Relaxed surfaces of InNd2Ni2 (Immm)

Miller indices refer to the conventional cell with roughly a = 4.4 Å, b = 5.8 Å, c = 8.6 Å. A slab's termination, or an adsorbate's site, needn't be the most stable one. Unless it was free, the lattice is the bulk crystal's, which may come from another functional.

A (112) slab (6 In, 12 Nd and 12 Ni atoms), relaxed in r2SCAN:
30
Lattice="5.5761 0 0 -1.2301 7.1205 0 0 0 30.1155" pbc="T T F"
Nd 1.949 0.857 8.096
Ni 3.517 3.301 8.206
In 3.475 5.998 8.219
Nd 0.67 4.221 8.62
Ni 4.772 1.436 8.979
Ni -0.337 6.414 10.258
Nd 3.59 3.711 10.835
In 0.856 1.911 11.026
Nd 3.632 0.062 11.245
Ni 0.814 4.669 11.492
Ni 2.579 2.146 13.181
Nd -0.266 6.724 13.456
In 2.532 4.889 13.719
Nd -0.204 3.061 13.946
Ni 3.806 0.449 14.293
Ni 4.265 5.201 15.822
Nd 2.699 2.59 16.169
In -0.037 0.762 16.397
Nd 1.532 6.048 16.659
Ni -0.083 3.505 16.934
Ni 1.681 0.982 18.624
Nd 4.439 5.589 18.87
In 1.64 3.74 19.09
Nd 4.482 1.94 19.281
Ni 1.602 6.357 19.858
Ni 3.299 4.215 21.136
Nd 1.825 1.43 21.496
Ni 4.555 2.35 21.909
In 3.366 6.773 21.897
Nd 0.546 4.793 22.019

A (001) slab (4 In, 8 Nd and 8 Ni atoms), relaxed in r2SCAN:
20
Lattice="4.3873 0 0 0 5.7417 0 0 0 31.7555" pbc="T T F"
Nd 2.194 0 7.961
Ni 0 1.225 9.419
In 2.194 2.871 9.44
Ni 0 4.517 9.419
Nd 2.194 0 11.313
Nd 0 2.871 12.008
Ni 2.194 1.683 13.723
Ni 2.194 4.058 13.723
In 0 0 13.781
Nd 0 2.871 15.5
Nd 2.194 0 16.255
Ni 0 1.187 18.033
In 2.194 2.871 17.974
Ni 0 4.554 18.033
Nd 2.194 0 19.747
Nd 0 2.871 20.442
In 0 0 22.316
Ni 2.194 1.646 22.337
Ni 2.194 4.096 22.337
Nd 0 2.871 23.794

A (011) slab (3 In, 6 Nd and 6 Ni atoms), relaxed in r2SCAN:
15
Lattice="4.3873 0 0 2.1936 5.1265 0 0 0 27.8344" pbc="T T F"
Nd 2.194 4.968 7.709
Ni 4.387 2.964 8.181
In 2.194 1.928 9.056
Ni 4.387 0.989 10.331
Nd 4.387 4.091 10.563
Ni 2.194 4.895 12.418
Nd 2.194 1.805 12.534
In 4.387 3.822 13.917
Nd 4.387 0.713 15.3
Ni 2.194 2.75 15.416
Nd 4.387 3.554 17.272
Ni 2.194 1.529 17.503
In 4.387 0.59 18.778
Ni 4.387 4.681 19.653
Nd 2.194 2.676 20.125

A (013) slab (6 In, 12 Nd and 12 Ni atoms), relaxed in r2SCAN:
30
Lattice="4.3873 0 0 2.1936 9.6029 0 0 0 29.6994" pbc="T T F"
Nd 4.387 5.838 8.213
Ni 4.387 0.689 8.262
In 4.387 9.013 8.429
Nd 2.194 2.681 8.858
Ni 2.194 7.644 9.026
Ni 2.194 5.445 10.028
Nd 4.387 0.506 10.843
In 4.387 3.886 10.979
Nd 4.387 7.163 11.344
Ni 2.194 2.273 11.737
Ni 2.194 0.142 12.876
Nd 2.194 4.876 13.251
In 2.194 8.213 13.607
Nd 4.387 2.005 13.885
Ni 4.387 6.689 14.318
Ni 4.387 4.582 15.381
Nd 4.387 9.267 15.814
In 2.194 3.058 16.093
Nd 2.194 6.395 16.448
Ni 4.387 1.527 16.824
Ni 2.194 8.998 17.962
Nd 4.387 4.108 18.355
In 4.387 7.385 18.72
Nd 2.194 1.162 18.856
Ni 2.194 5.826 19.672
Ni 2.194 3.627 20.673
Nd 2.194 8.591 20.841
In 4.387 2.259 21.27
Ni 2.194 0.979 21.437
Nd 4.387 5.433 21.486

A (112) slab (3 In, 6 Nd and 6 Ni atoms), relaxed in RPBE:
15
Lattice="5.6801 0 0 -1.3303 7.2572 0 0 0 22.1264" pbc="T T F"
Nd 1.967 0.781 8.125
Ni 3.499 3.346 8.185
In 3.517 6.054 8.177
Nd 0.662 4.219 8.666
Ni 4.796 1.447 8.933
Ni -0.381 6.362 10.414
Nd 3.636 3.674 10.887
In 0.843 1.823 11.063
Nd 2.399 7.229 11.239
Ni 0.736 4.54 11.712
Ni 2.569 2.198 13.194
Nd -0.307 6.684 13.46
Ni 3.866 0.299 13.942
In 2.518 4.849 13.949
Nd -0.282 2.864 14.001

A (112) slab with N added as an adsorbate (3 In, 1 N, 6 Nd and 6 Ni atoms), relaxed in RPBE with the first 8 atoms held:
16
Lattice="5.6801 0 0 -1.3303 7.2572 0 0 0 22.1264" pbc="T T F"
Nd 1.967 0.781 6.875
Ni 3.499 3.346 6.935
In 3.517 6.054 6.927
Nd 0.662 4.219 7.416
Ni 4.796 1.447 7.683
Ni -0.381 6.362 9.164
Nd 3.636 3.674 9.637
In 0.843 1.823 9.813
Nd 2.344 7.141 9.986
Ni 0.732 4.468 10.446
N 4.734 4.381 11.694
Ni 2.406 2.02 11.987
Nd -0.437 6.556 12.222
Ni 3.703 0.105 12.681
In 2.473 4.658 12.705
Nd -0.384 2.648 12.931
